Relaxed point defects in HgMg9Al4Se16 (C2)

Each is one defect in a periodic cell, named by the atoms that it adds and removes. Nearby atoms may have rearranged, and its site needn't be the most stable one. Unless it was free, the lattice is the bulk crystal's, which may come from another functional.

One interstitial Al atom (Al9Hg2Mg18Se32, charge +3), loosely relaxed in r2SCAN:
61
Lattice="-8.1407 0 -8.3565 -8.5398 0 8.3531 -4.1701 11.2638 -0.0009" pbc="T T T"
Mg -10.33 5.51 -6.269
Se -8.158 1.38 -6.198
Se -12.367 7.003 -6.219
Mg -12.407 2.499 -4.177
Se -6.204 4.115 -4.205
Mg -8.149 8.46 -4.194
Mg -12.535 8.569 -4.207
Se -10.293 10.034 -4.234
Se -14.509 10.146 -4.211
Al -8.182 2.757 -4.125
Se -10.238 4.006 -4.149
Se -8.27 1.295 -2.276
Mg -14.529 5.575 -2.159
Se -16.6 7.024 -2.158
Al -14.584 0.089 -2.076
Al -6.191 0.109 -2.105
Mg -10.401 5.629 -2.095
Se -8.289 7.011 -2.1
Se -12.489 7.078 -2.127
Se -4.093 1.261 -2.004
Mg -6.209 5.584 -2.034
Se -12.494 1.263 -1.905
Mg -16.704 2.747 -0.117
Al -12.558 2.739 -0.063
Se -2.232 4.069 -0.061
Se -10.526 10.191 -0.097
Se -6.096 10.196 -0.073
Mg -8.364 2.556 -0.008
Al -4.189 2.615 -0.018
Se -10.542 4.048 -0.015
Se -6.182 4.004 0.033
Se -14.512 4.129 0.026
Hg -16.38 8.526 0.008
Mg -4.272 8.459 0.044
Mg -12.5 8.59 -0.021
Hg -8.319 8.767 -0.007
Se -18.828 10.042 0.049
Se -14.476 10.253 -0.032
Se -4.159 1.26 1.944
Se -12.595 1.346 2.011
Al -6.355 11.155 2.041
Al -14.657 0.03 2.073
Mg -10.48 5.632 2.081
Mg -6.349 5.594 2.088
Mg -14.588 5.708 2.094
Se -16.791 6.954 2.103
Se -12.515 7.145 2.125
Se -8.407 7.064 2.103
Al -14.579 11.163 2.134
Se -8.461 1.298 2.223
Se -6.42 3.996 4.133
Al -8.44 2.656 4.187
Se -10.406 4.099 4.202
Mg -8.439 8.634 4.163
Mg -12.617 8.701 4.207
Se -14.778 10.096 4.19
Mg -12.569 2.718 4.282
Se -10.501 10.114 4.308
Se -8.518 1.301 6.166
Se -12.711 7.088 6.237
Mg -10.605 5.687 6.26

Se in place of one Mg atom (Al8Hg2Mg17Se33, charge +2), relaxed in r2SCAN:
60
Lattice="-8.1407 0 -8.3565 -8.5398 0 8.3531 -4.1701 11.2638 -0.0009" pbc="T T T"
Mg -10.291 5.57 -6.254
Al -10.297 0.001 -6.243
Se -12.333 7.073 -6.204
Se -8.232 1.284 -6.129
Mg -12.408 2.615 -4.185
Al -8.262 2.644 -4.179
Se -6.246 4.035 -4.233
Mg -12.419 8.712 -4.173
Se -14.598 10.078 -4.205
Se -10.24 4.062 -4.133
Mg -8.3 8.467 -4.14
Se -10.242 10.083 -4.147
Se -8.273 1.284 -2.232
Al -6.205 0.003 -2.105
Mg -6.27 5.48 -2.094
Mg -14.536 5.562 -2.069
Mg -10.394 5.644 -2.083
Se -16.601 7.034 -2.092
Se -8.258 7.003 -2.058
Se -12.496 7.065 -2.141
Se -12.532 1.222 -2.018
Se -4.13 1.266 -1.974
Se -10.549 3.988 -0.07
Mg -12.48 8.622 -0.112
Mg -16.715 2.575 0.02
Al -12.521 2.556 -0.006
Mg -8.321 2.578 -0.031
Al -4.175 2.608 0.007
Se -14.491 4.003 0.037
Se -6.144 4.041 0.047
Se -2.205 4.052 -0.021
Hg -16.685 8.816 -0.017
Hg -8.347 8.835 -0.016
Se -18.91 10.194 0
Se -14.46 10.195 -0.017
Se -10.548 10.231 0.021
Se -6.148 10.231 -0.015
Mg -4.214 8.625 0.12
Al -10.378 0.061 2.032
Se -12.503 1.213 2
Se -4.224 1.277 1.992
Se -12.533 7.003 1.993
Se -8.449 6.997 2.036
Mg -10.431 5.466 2.059
Mg -14.722 5.59 2.071
Mg -6.3 5.662 2.082
Se -16.768 7.044 2.077
Se -8.358 1.338 2.23
Se -6.441 4.086 4.147
Mg -8.392 8.454 4.127
Mg -12.635 2.564 4.184
Al -8.435 2.715 4.178
Se -10.469 4.054 4.217
Se -12.614 8.593 4.169
Se -14.631 10.057 4.183
Se -10.594 10.051 4.15
Se -8.538 1.325 6.115
Al -6.507 0.061 6.309
Mg -10.524 5.606 6.281
Se -12.709 7.017 6.355

Se in place of one Mg atom (Al8Hg2Mg17Se33, charge -2), relaxed in r2SCAN:
60
Lattice="-8.1407 0 -8.3565 -8.5398 0 8.3531 -4.1701 11.2638 -0.0009" pbc="T T T"
Se -8.46 1.148 -6.182
Mg -10.272 5.542 -6.232
Se -12.303 7.079 -6.235
Se -6.569 3.445 -4.879
Mg -12.509 2.494 -4.161
Al -8.558 2.455 -4.169
Mg -12.403 8.717 -4.225
Se -14.58 10.05 -4.245
Se -10.407 4.015 -4.106
Se -10.269 10.108 -4.119
Mg -8.231 8.546 -4.036
Se -5.364 5.206 -3.467
Se -12.475 7.12 -2.17
Al -6.248 0.069 -2.107
Se -8.372 1.271 -2.122
Mg -14.482 5.577 -2.068
Mg -10.339 5.72 -2.085
Se -8.144 6.873 -2.118
Al -14.557 0.012 -2.008
Se -4.202 1.373 -1.977
Se -16.54 7.032 -2.022
Se -12.505 1.313 -1.882
Hg -8.563 8.593 -0.25
Mg -12.533 8.653 -0.081
Se -6.301 10.055 -0.084
Mg -8.247 2.708 0.034
Al -4.254 2.698 0.028
Se -10.495 4.109 -0.028
Se -6.133 4.134 0.049
Se -2.175 4.055 -0.005
Mg -4.262 8.546 -0.026
Se -14.542 10.212 0.042
Se -10.577 10.257 0.001
Mg -16.616 2.661 0.115
Al -12.487 2.709 0.071
Se -14.427 4.174 0.092
Hg -16.727 8.755 0.137
Se -18.943 10.177 0.073
Se -4.286 1.266 1.952
Se -12.415 7.205 2.016
Al -6.488 11.113 1.993
Al -10.457 0.05 2.146
Se -12.445 1.43 2.079
Mg -10.446 5.605 2.116
Mg -6.291 5.659 2.056
Se -8.403 7.057 2.134
Se -8.387 1.343 2.237
Se -16.748 7.002 2.203
Mg -14.505 5.768 2.378
Mg -12.538 8.727 4.133
Se -14.706 10.078 4.149
Al -8.392 2.684 4.212
Se -10.33 4.1 4.247
Se -6.412 4.085 4.157
Mg -8.465 8.538 4.239
Mg -12.677 2.911 4.308
Se -10.429 10.169 4.273
Se -8.43 1.377 6.216
Se -12.512 7.188 6.176
Mg -10.534 5.67 6.303

Se in place of one Mg atom (Al8Hg2Mg17Se33, charge -4), loosely relaxed in r2SCAN:
60
Lattice="-8.1407 0 -8.3565 -8.5398 0 8.3531 -4.1701 11.2638 -0.0009" pbc="T T T"
Mg -10.227 5.618 -6.262
Se -12.199 7.166 -6.342
Al -10.192 0.146 -6.207
Se -8.118 1.366 -5.899
Se -14.491 9.944 -4.367
Mg -12.47 2.584 -4.175
Se -10.282 4.027 -4.171
Se -6.142 3.987 -4.203
Mg -12.316 8.621 -4.238
Al -8.193 2.734 -4.022
Se -10.208 10.008 -4.02
Mg -7.952 8.566 -3.921
Mg -10.556 5.614 -2.151
Se -8.399 6.727 -2.21
Se -12.615 7.053 -2.151
Se -8.305 1.301 -2.122
Mg -14.611 5.499 -2.093
Mg -6.205 5.549 -2.112
Se -16.611 7.001 -2.058
Se -12.42 1.285 -2.006
Al -10.446 11.104 -1.93
Se -4.374 1.368 -1.843
Mg -4.531 8.846 -0.577
Se -18.966 10.144 -0.169
Al -12.619 2.704 -0.12
Mg -8.342 2.757 -0.053
Se -10.615 4.073 -0.081
Se -5.847 11.073 -0.105
Mg -16.952 2.061 -0.013
Se -14.69 3.934 -0.019
Se -2.133 3.981 0.004
Se -10.341 9.888 0.014
Se -14.438 10.053 0.013
Al -4.197 2.689 0.099
Se -6.155 4.141 0.112
Hg -7.087 8.11 0.091
Mg -12.39 8.462 0.105
Hg -16.765 8.781 0.084
Se -12.569 1.325 1.784
Al -10.446 0.122 1.935
Se -8.345 1.347 2.044
Se -4.224 1.298 2.032
Mg -14.649 5.565 2.044
Mg -6.271 5.932 2.007
Mg -10.65 5.479 2.128
Se -12.61 6.944 2.109
Se -16.699 7.071 2.207
Se -8.589 6.812 2.319
Al -8.347 2.699 4.01
Se -6.387 4.151 4.031
Se -10.388 10.122 4.062
Se -15.186 10.851 4.138
Mg -12.558 2.268 4.175
Se -10.463 3.87 4.193
Mg -8.507 8.544 4.167
Se -13.87 8.906 5.073
Se -8.252 1.379 5.926
Al -10.487 11.182 6.068
Mg -10.484 5.498 6.219
Se -12.593 6.772 6.289

Se in place of one Mg atom (Al8Hg2Mg17Se33, charge +1, atomic moments summing to 0.6 μB), relaxed in r2SCAN:
60
Lattice="-8.1407 0 -8.3565 -8.5398 0 8.3531 -4.1701 11.2638 -0.0009" pbc="T T T"
Mg -10.281 5.564 -6.26
Se -12.325 7.064 -6.18
Se -8.228 1.258 -6.134
Mg -12.399 2.603 -4.196
Al -8.254 2.627 -4.188
Se -6.252 4.012 -4.249
Mg -8.268 8.502 -4.174
Mg -12.426 8.699 -4.153
Se -14.606 10.059 -4.22
Se -10.232 4.051 -4.141
Se -10.258 10.075 -4.145
Se -8.276 1.279 -2.23
Al -14.592 0.074 -2.063
Mg -6.243 5.461 -2.102
Mg -14.541 5.569 -2.091
Mg -10.389 5.661 -2.102
Se -16.612 7.027 -2.117
Se -8.238 6.998 -2.102
Se -12.499 7.069 -2.124
Al -10.387 11.243 -2.098
Se -12.492 1.262 -2.005
Se -4.153 1.265 -1.965
Se -10.538 4.023 -0.082
Mg -16.696 2.559 0.02
Al -12.526 2.621 -0.027
Mg -8.339 2.589 -0.037
Al -4.178 2.605 0.011
Se -14.514 4.027 0.022
Se -2.19 4.019 -0.009
Mg -12.493 8.529 0.012
Hg -16.678 8.812 -0.022
Hg -8.347 8.798 -0.029
Se -18.915 10.166 -0.035
Se -14.446 10.172 -0.043
Se -10.557 10.182 0.012
Se -6.129 10.176 -0.018
Se -6.154 4.026 0.056
Mg -4.193 8.536 0.066
Se -12.535 1.258 1.946
Al -10.427 0.068 1.991
Se -4.215 1.256 1.983
Se -8.447 6.981 2.038
Mg -10.491 5.505 2.061
Mg -14.661 5.625 2.073
Mg -6.295 5.659 2.082
Se -16.76 7.032 2.069
Se -12.535 6.991 2.083
Al -6.319 11.233 2.095
Se -8.383 1.329 2.197
Se -6.436 4.066 4.133
Mg -8.444 8.471 4.113
Se -14.772 10.219 4.143
Se -10.539 10.164 4.143
Mg -12.629 2.546 4.172
Al -8.437 2.69 4.159
Se -10.458 4.027 4.203
Se -12.64 8.927 4.518
Se -8.501 1.326 6.117
Mg -10.522 5.568 6.276
Se -12.683 6.898 6.393

Se in place of one Mg atom (Al8Hg2Mg17Se33, charge -1, atomic moments summing to 0.6 μB), loosely relaxed in r2SCAN:
60
Lattice="-8.1407 0 -8.3565 -8.5398 0 8.3531 -4.1701 11.2638 -0.0009" pbc="T T T"
Se -8.347 1.202 -6.193
Mg -10.28 5.531 -6.243
Se -12.327 7.04 -6.2
Se -6.409 3.676 -4.554
Mg -12.504 2.518 -4.176
Al -8.415 2.484 -4.188
Mg -12.407 8.673 -4.183
Se -14.548 10.057 -4.231
Se -10.329 3.987 -4.132
Mg -8.236 8.568 -4.144
Se -10.286 10.087 -4.125
Se -5.545 5.8 -3.094
Se -8.334 1.244 -2.158
Se -8.152 6.932 -2.166
Se -12.454 7.037 -2.161
Al -6.24 0 -2.083
Mg -14.51 5.547 -2.052
Mg -10.317 5.627 -2.103
Se -16.575 7.005 -2.1
Al -14.57 0.031 -2.047
Se -12.519 1.329 -1.912
Se -4.186 1.29 -1.933
Mg -12.512 8.555 -0.071
Hg -8.416 8.613 -0.117
Mg -8.259 2.648 0.014
Al -12.53 2.708 0.04
Al -4.261 2.678 0.031
Se -10.502 4.067 -0.032
Se -2.212 4.067 -0.033
Hg -16.698 8.756 0.003
Se -6.235 10.121 -0.049
Se -18.9 10.188 0.04
Se -14.488 10.162 -0.023
Se -10.548 10.152 0.005
Mg -16.644 2.681 0.067
Se -6.157 4.088 0.055
Se -14.466 4.171 0.134
Mg -4.231 8.611 0.12
Se -12.517 1.301 1.966
Se -4.248 1.264 1.96
Al -6.408 11.179 2.044
Al -10.478 0.005 2.069
Mg -10.463 5.561 2.098
Mg -6.303 5.602 2.073
Se -16.787 7.026 2.127
Se -8.413 7.011 2.132
Se -12.437 7.147 2.073
Se -8.443 1.331 2.229
Mg -14.58 5.811 2.426
Mg -12.528 8.845 4.038
Se -14.733 10.104 4.113
Mg -12.678 2.549 4.21
Al -8.481 2.667 4.208
Se -10.499 4.053 4.237
Se -6.481 4.051 4.17
Mg -8.455 8.571 4.197
Se -10.401 10.224 4.217
Se -8.48 1.353 6.203
Se -12.418 7.435 6.198
Mg -10.585 5.661 6.282

Se in place of one Mg atom (Al8Hg2Mg17Se33, charge -3, atomic moments summing to 0.6 μB), loosely relaxed in r2SCAN:
60
Lattice="-8.1407 0 -8.3565 -8.5398 0 8.3531 -4.1701 11.2638 -0.0009" pbc="T T T"
Se -12.293 7.193 -6.471
Mg -10.268 5.656 -6.353
Al -10.194 0.021 -6.134
Se -8.131 1.281 -5.972
Mg -12.33 8.596 -4.286
Mg -12.409 2.597 -4.17
Se -6.146 3.986 -4.24
Se -10.257 4.107 -4.214
Se -14.461 9.969 -4.196
Al -8.212 2.755 -4.145
Se -10.183 9.914 -3.986
Mg -7.903 8.492 -3.876
Se -8.32 1.358 -2.227
Se -12.531 7.006 -2.201
Mg -6.172 5.437 -2.09
Mg -14.563 5.49 -2.076
Mg -10.413 5.629 -2.125
Se -12.431 1.305 -2
Se -16.573 6.974 -2.048
Al -10.494 11.198 -2.039
Se -4.311 1.313 -1.881
Se -8.255 6.81 -1.943
Mg -4.331 8.73 -0.6
Al -12.571 2.699 -0.085
Se -10.554 4.058 -0.08
Se -18.975 10.215 -0.135
Mg -16.809 2.123 -0.018
Mg -8.338 2.657 -0.045
Se -14.64 3.942 0.006
Se -2.104 3.914 -0.001
Mg -12.509 8.42 0.025
Hg -8.253 9.004 0.005
Se -14.449 10.09 -0.025
Se -5.952 10.608 0.008
Al -4.173 2.627 0.086
Se -6.14 4.043 0.127
Hg -16.766 8.811 0.122
Se -10.716 10.206 0.061
Se -12.539 1.315 1.821
Al -10.424 0.084 1.95
Se -4.164 1.264 2.043
Mg -14.608 5.608 2.047
Se -8.338 1.32 2.099
Mg -10.503 5.583 2.058
Mg -6.246 5.774 2.068
Se -12.54 6.965 2.066
Se -8.42 6.985 2.14
Se -16.709 7.042 2.25
Al -8.376 2.666 4.058
Se -10.417 3.954 4.142
Se -6.39 4.099 4.076
Se -10.367 10.079 4.091
Se -15.164 10.771 4.143
Mg -12.517 2.359 4.162
Mg -8.455 8.529 4.205
Se -13.844 8.859 5.07
Se -8.336 1.299 5.966
Al -10.485 11.183 6.076
Mg -10.429 5.46 6.242
Se -12.575 6.671 6.292

Se in place of one Al atom (Al7Hg2Mg18Se33, charge +1), relaxed in r2SCAN:
60
Lattice="-8.1407 0 -8.3565 -8.5398 0 8.3531 -4.1701 11.2638 -0.0009" pbc="T T T"
Mg -10.306 5.56 -6.269
Al -10.265 0.015 -6.246
Se -12.335 7.078 -6.212
Se -8.211 1.319 -6.14
Mg -12.366 2.582 -4.176
Al -8.234 2.677 -4.179
Se -6.233 4.062 -4.228
Mg -8.267 8.573 -4.175
Mg -12.422 8.691 -4.16
Se -14.541 10.113 -4.198
Se -10.228 4.081 -4.136
Se -10.3 10.09 -4.15
Se -8.259 1.333 -2.213
Mg -14.54 5.541 -2.093
Mg -6.196 5.553 -2.086
Mg -10.378 5.682 -2.095
Se -16.611 7.008 -2.122
Se -8.242 7.027 -2.107
Se -12.513 7.058 -2.136
Al -10.394 11.26 -2.097
Se -12.143 1.281 -1.952
Se -4.162 1.285 -1.965
Mg -16.726 2.597 -0.003
Al -12.433 2.649 0.003
Mg -8.326 2.618 0.003
Al -4.18 2.635 0.005
Se -14.485 3.991 -0.001
Se -10.491 4.105 -0.032
Se -2.206 4.072 -0.041
Mg -12.483 8.542 -0.017
Mg -4.235 8.529 0.016
Hg -16.508 8.671 0.005
Hg -8.327 8.798 -0.037
Se -18.825 10.155 -0.003
Se -14.425 10.196 -0.019
Se -10.545 10.186 0.017
Se -6.116 10.207 0.004
Se -6.145 4.072 0.059
Se -12.53 1.272 1.946
Se -4.198 1.283 1.974
Mg -14.641 5.616 2.051
Mg -10.476 5.593 2.094
Mg -6.301 5.636 2.131
Se -16.774 7.004 2.099
Se -8.409 7.036 2.097
Se -12.543 7.061 2.107
Al -14.632 11.261 2.092
Se -8.42 1.315 2.217
Se -14.767 10.084 4.126
Mg -12.633 2.555 4.166
Al -8.517 2.673 4.168
Se -6.457 3.99 4.172
Se -10.494 4.082 4.204
Mg -8.372 8.546 4.168
Mg -12.716 8.62 4.161
Se -10.52 10.059 4.157
Se -8.825 1.301 6.117
Se -6.429 0.058 6.246
Se -12.699 7.085 6.236
Mg -10.607 5.651 6.265

Mg in place of one Se atom (Al8Hg2Mg19Se31, charge +2), relaxed in r2SCAN:
60
Lattice="-8.1407 0 -8.3565 -8.5398 0 8.3531 -4.1701 11.2638 -0.0009" pbc="T T T"
Se -8.334 1.204 -6.209
Mg -10.314 5.512 -6.173
Se -12.379 7.009 -6.167
Se -14.568 10.042 -4.254
Al -8.315 2.554 -4.177
Se -6.33 3.999 -4.236
Mg -12.387 8.686 -4.159
Se -10.26 10.101 -4.19
Mg -12.449 2.538 -4.104
Se -10.269 4.004 -4.058
Mg -8.357 8.423 -4.078
Se -8.276 1.207 -2.21
Mg -6.314 5.524 -2.102
Mg -14.517 5.594 -2.053
Se -12.464 7.079 -2.117
Al -10.424 11.135 -2.083
Se -4.194 1.371 -1.984
Mg -10.313 5.704 -2.011
Se -16.598 7.035 -2.044
Al -18.736 11.165 -2.025
Se -12.542 1.22 -1.903
Se -8.212 7.15 -1.876
Mg -6.335 11.04 -1.901
Mg -8.348 2.488 0.019
Al -12.494 2.62 0.038
Se -10.494 4.007 -0.023
Se -2.211 4.08 -0.006
Mg -3.986 8.233 0.003
Mg -12.372 8.573 0.022
Se -10.311 10.084 -0.014
Mg -16.673 2.7 0.089
Al -4.207 2.715 0.054
Se -6.213 4.042 0.064
Se -14.471 4.057 0.067
Hg -16.702 8.785 0.079
Se -19.024 10.133 0.083
Se -14.451 10.123 0.091
Hg -7.49 9.355 0.182
Se -12.561 1.243 2.004
Se -4.312 1.299 1.963
Mg -10.377 5.642 2.018
Se -8.369 7.199 1.988
Al -10.482 0.014 2.132
Mg -6.397 5.646 2.136
Mg -14.649 5.66 2.11
Se -16.807 6.98 2.146
Se -12.503 7.022 2.108
Al -6.475 11.256 2.133
Se -8.418 1.245 2.297
Mg -12.637 2.682 4.101
Al -8.504 2.675 4.184
Se -6.493 4.018 4.199
Se -10.444 4.103 4.185
Mg -8.476 8.518 4.196
Mg -12.533 8.563 4.151
Se -14.754 9.917 4.156
Se -10.513 10.076 4.264
Se -8.534 1.299 6.242
Se -12.732 6.97 6.184
Mg -10.555 5.646 6.271

Mg in place of one Se atom (Al8Hg2Mg19Se31, charge +4), loosely relaxed in r2SCAN:
60
Lattice="-8.1407 0 -8.3565 -8.5398 0 8.3531 -4.1701 11.2638 -0.0009" pbc="T T T"
Se -12.323 7.045 -6.17
Se -8.125 1.293 -6.069
Mg -10.299 5.497 -6.135
Al -10.245 0.413 -5.624
Se -6.266 4.126 -4.189
Mg -8.359 8.439 -4.191
Mg -12.559 2.531 -4.117
Al -8.198 2.695 -4.085
Se -10.299 3.916 -4.102
Mg -12.338 8.667 -4.139
Se -14.503 10.031 -4.068
Se -10.237 10.111 -4.137
Se -8.238 1.305 -2.166
Mg -10.449 5.53 -2.078
Se -8.265 6.884 -2.142
Se -16.621 7.058 -2.065
Se -12.459 7.073 -2.108
Al -10.449 11.175 -2.075
Mg -6.152 5.488 -1.99
Mg -14.538 5.623 -2.035
Al -18.666 11.186 -2.025
Se -12.505 1.258 -1.914
Se -4.191 1.34 -1.939
Hg -8.961 8.268 -0.072
Se -14.503 10.216 -0.051
Al -12.51 2.626 0.047
Se -10.511 4.001 -0.002
Se -2.172 4.079 0.017
Mg -3.553 8.109 0.004
Mg -12.571 8.566 0.004
Hg -16.704 8.832 0.03
Mg -8.348 2.559 0.062
Al -4.111 2.687 0.111
Se -6.131 3.995 0.119
Se -14.455 4.091 0.083
Se -18.99 10.242 0.11
Se -10.566 10.229 0.093
Mg -16.638 2.745 0.15
Al -10.481 0.039 2.025
Se -12.573 1.235 2.002
Se -4.194 1.168 1.977
Mg -10.484 5.518 2.095
Mg -6.289 5.647 2.108
Mg -14.64 5.719 2.097
Se -16.822 6.995 2.063
Se -12.491 7.056 2.096
Se -8.419 7.008 2.17
Se -8.401 1.251 2.282
Se -14.722 9.858 3.995
Mg -12.71 2.657 4.1
Al -8.444 2.726 4.137
Mg -12.46 8.564 4.149
Se -10.48 3.997 4.222
Se -6.473 4.091 4.179
Mg -8.484 8.605 4.226
Se -10.5 10.148 4.238
Mg -10.553 0.215 5.835
Se -8.397 1.423 6.233
Mg -10.521 5.593 6.232
Se -12.659 6.995 6.194

Mg in place of one Se atom (Al8Hg2Mg19Se31, charge -2), relaxed in r2SCAN:
60
Lattice="-8.1407 0 -8.3565 -8.5398 0 8.3531 -4.1701 11.2638 -0.0009" pbc="T T T"
Mg -10.25 5.539 -6.205
Se -12.367 6.924 -6.191
Se -8.135 1.453 -6.065
Se -14.505 10.034 -4.781
Mg -12.417 8.705 -4.271
Se -6.245 4.122 -4.219
Mg -8.238 8.439 -4.168
Se -10.219 10.033 -4.225
Mg -12.522 2.458 -4.074
Al -8.245 2.723 -4.14
Se -10.334 3.994 -4.074
Se -8.152 1.198 -2.313
Se -16.515 6.911 -2.235
Se -8.32 6.881 -2.181
Mg -10.448 5.62 -2.066
Se -12.481 7.181 -2.084
Al -10.268 11.143 -2.139
Se -4.085 1.333 -1.975
Mg -6.297 5.454 -2.025
Mg -14.454 5.572 -2.041
Se -12.583 1.194 -1.826
Al -18.304 10.528 -1.642
Mg -5.867 11.187 -1.226
Se -20.176 10.445 -0.203
Hg -7.336 8.933 -0.131
Hg -16.91 9.053 -0.131
Se -10.109 10.018 -0.114
Mg -8.662 1.973 0.036
Se -10.533 3.916 -0.041
Se -6.327 3.893 0.031
Se -2.254 4.092 0.008
Mg -4.646 8.258 0.016
Mg -12.287 8.747 0.031
Mg -16.728 2.635 0.077
Al -12.536 2.569 0.102
Al -4.251 2.676 0.074
Se -14.448 4.074 0.113
Se -14.135 10.498 0.198
Al -2.113 0.243 1.571
Se -8.429 6.979 1.894
Se -4.302 1.352 2.017
Mg -6.378 5.544 2.044
Mg -10.501 5.619 1.958
Se -16.771 7.086 1.977
Se -12.511 1.213 2.094
Mg -14.64 5.741 2.088
Se -12.525 7.165 2.101
Al -10.346 0.06 2.343
Se -8.367 1.408 2.487
Mg -8.334 8.438 4.008
Se -10.587 4.24 4.133
Mg -12.651 2.666 4.177
Al -8.538 2.973 4.25
Se -6.389 4.121 4.183
Mg -12.525 8.584 4.301
Se -10.391 9.939 4.43
Se -14.685 10.014 4.375
Se -8.521 1.666 6.134
Se -12.737 6.893 6.243
Mg -10.522 5.656 6.3

Mg in place of one Se atom (Al8Hg2Mg19Se31, charge -4), loosely relaxed in r2SCAN:
60
Lattice="-8.1407 0 -8.3565 -8.5398 0 8.3531 -4.1701 11.2638 -0.0009" pbc="T T T"
Mg -10.179 5.668 -6.346
Se -12.28 7.127 -6.33
Se -8.342 1.494 -6.236
Se -6.188 4.046 -4.304
Se -14.481 10.11 -4.309
Mg -12.451 2.57 -4.183
Al -8.223 2.817 -4.181
Se -10.255 4.129 -4.237
Mg -12.438 8.63 -4.225
Mg -8.065 8.643 -4.246
Se -10.301 10.061 -4.07
Se -8.238 1.437 -2.274
Se -12.419 7.067 -2.202
Se -8.166 7.05 -2.215
Al -6.233 0.139 -2.056
Se -12.488 1.289 -2.097
Mg -6.182 5.444 -2.141
Mg -10.284 5.634 -2.086
Se -4.148 1.354 -1.975
Mg -14.574 5.636 -2.025
Se -16.539 7.185 -2.015
Se -19.081 10.155 -0.283
Mg -16.542 2.809 -0.19
Mg -4.251 8.506 -0.178
Mg -9.852 1.617 -0.057
Al -4.154 2.778 -0.053
Se -2.113 4.127 -0.108
Se -10.314 4.152 -0.136
Hg -8.294 8.707 -0.061
Se -10.466 10.164 -0.057
Se -6.132 10.214 -0.091
Se -14.458 4.128 -0.025
Se -6.119 4.072 0.003
Mg -12.355 8.474 -0.03
Se -14.06 10.24 0.212
Al -12.302 1.504 1.311
Hg -16.603 10.005 1.319
Se -4.141 1.379 1.895
Mg -10.355 5.477 1.94
Mg -14.653 5.64 1.948
Mg -14.565 0.282 2.032
Mg -6.255 5.66 1.974
Se -16.699 7.129 2.044
Al -6.342 11.258 2.006
Se -12.438 6.966 2.062
Se -8.356 7.076 2.113
Se -8.21 1.46 2.153
Al -10.331 0.23 2.452
Mg -12.37 2.165 3.934
Al -8.352 2.812 4.045
Se -6.353 4.217 4.104
Mg -12.483 8.523 4.116
Se -10.471 10.034 4.079
Se -10.418 4.097 4.153
Mg -8.408 8.589 4.246
Se -14.487 9.986 4.372
Se -8.404 1.45 5.996
Al -6.338 0.105 6.059
Se -12.646 6.928 6.15
Mg -10.402 5.72 6.174

Mg in place of one Se atom (Al8Hg2Mg19Se31, charge +3, atomic moments summing to 0.6 μB), loosely relaxed in r2SCAN:
60
Lattice="-8.1407 0 -8.3565 -8.5398 0 8.3531 -4.1701 11.2638 -0.0009" pbc="T T T"
Se -8.316 1.209 -6.181
Mg -10.323 5.51 -6.162
Se -12.378 7.02 -6.154
Al -8.319 2.582 -4.162
Se -6.344 4.028 -4.203
Se -14.584 10.071 -4.197
Se -10.277 10.078 -4.17
Mg -12.485 2.478 -4.132
Se -10.304 3.975 -4.067
Mg -8.335 8.424 -4.105
Mg -12.433 8.678 -4.146
Al -6.245 0.013 -2.168
Se -8.297 1.236 -2.172
Mg -6.327 5.552 -2.063
Se -12.483 7.084 -2.107
Se -4.169 1.387 -1.998
Mg -14.529 5.574 -2.05
Mg -10.349 5.686 -2.031
Se -16.607 7.022 -2.044
Al -18.729 11.17 -2.016
Se -12.539 1.222 -1.9
Se -8.26 7.185 -1.868
Mg -6.295 11.039 -1.933
Se -10.218 9.859 -0.255
Al -12.515 2.625 0.037
Mg -8.389 2.559 0.045
Se -10.526 4.036 -0.019
Se -2.215 4.071 0.009
Mg -3.918 8.223 0.013
Mg -12.515 8.533 0.047
Mg -16.674 2.697 0.096
Al -4.207 2.723 0.051
Se -6.214 4.045 0.077
Se -14.483 4.061 0.08
Hg -16.712 8.765 0.062
Se -19.006 10.152 0.098
Se -14.482 10.159 0.066
Hg -7.209 9.259 0.244
Se -4.343 1.207 1.898
Se -12.578 1.253 2.012
Mg -10.363 5.666 2.015
Se -8.336 7.221 1.99
Al -10.501 0.029 2.122
Mg -14.655 5.664 2.12
Se -16.816 6.978 2.139
Se -12.501 7.027 2.133
Al -2.274 0.015 2.195
Mg -6.38 5.64 2.154
Se -8.422 1.24 2.273
Mg -12.633 2.73 4.08
Se -14.754 9.918 4.136
Al -8.495 2.667 4.176
Se -6.484 4.002 4.195
Se -10.425 4.11 4.172
Mg -8.481 8.522 4.215
Mg -12.53 8.568 4.175
Se -10.514 10.084 4.268
Se -8.528 1.304 6.241
Se -12.738 6.973 6.199
Mg -10.565 5.631 6.274
